Relaxed structures: ScZnTlC2

Hydrostatic pressure was applied to ScZnTlC2. The atoms and the lattice relaxed at each pressure.

ScZnTlC2 (P-4m2), at 5 GPa, relaxed in PBE (VASP):
{"group": "P-4m2", "cell": {"a": 3.841, "c": 5.439}, "sites": [["C", "2g", 0, 0.5, 0.3034], ["Sc", "1c", 0.5, 0.5, 0.5], ["Tl", "1a", 0, 0, 0], ["Zn", "1d", 0, 0, 0.5]]}

ScZnTlC2 (P-4m2), at 10 GPa, relaxed in PBE (VASP):
{"group": "P-4m2", "cell": {"a": 3.777, "c": 5.337}, "sites": [["C", "2g", 0, 0.5, 0.2961], ["Sc", "1c", 0.5, 0.5, 0.5], ["Tl", "1a", 0, 0, 0], ["Zn", "1d", 0, 0, 0.5]]}

ScZnTlC2 (P-4m2), at 15 GPa, relaxed in PBE (VASP):
{"group": "P-4m2", "cell": {"a": 3.726, "c": 5.266}, "sites": [["C", "2g", 0, 0.5, 0.2916], ["Sc", "1c", 0.5, 0.5, 0.5], ["Tl", "1a", 0, 0, 0], ["Zn", "1d", 0, 0, 0.5]]}

ScZnTlC2 (P-4m2), at 20 GPa, relaxed in PBE (VASP):
{"group": "P-4m2", "cell": {"a": 3.683, "c": 5.209}, "sites": [["C", "2g", 0, 0.5, 0.2882], ["Sc", "1c", 0.5, 0.5, 0.5], ["Tl", "1a", 0, 0, 0], ["Zn", "1d", 0, 0, 0.5]]}
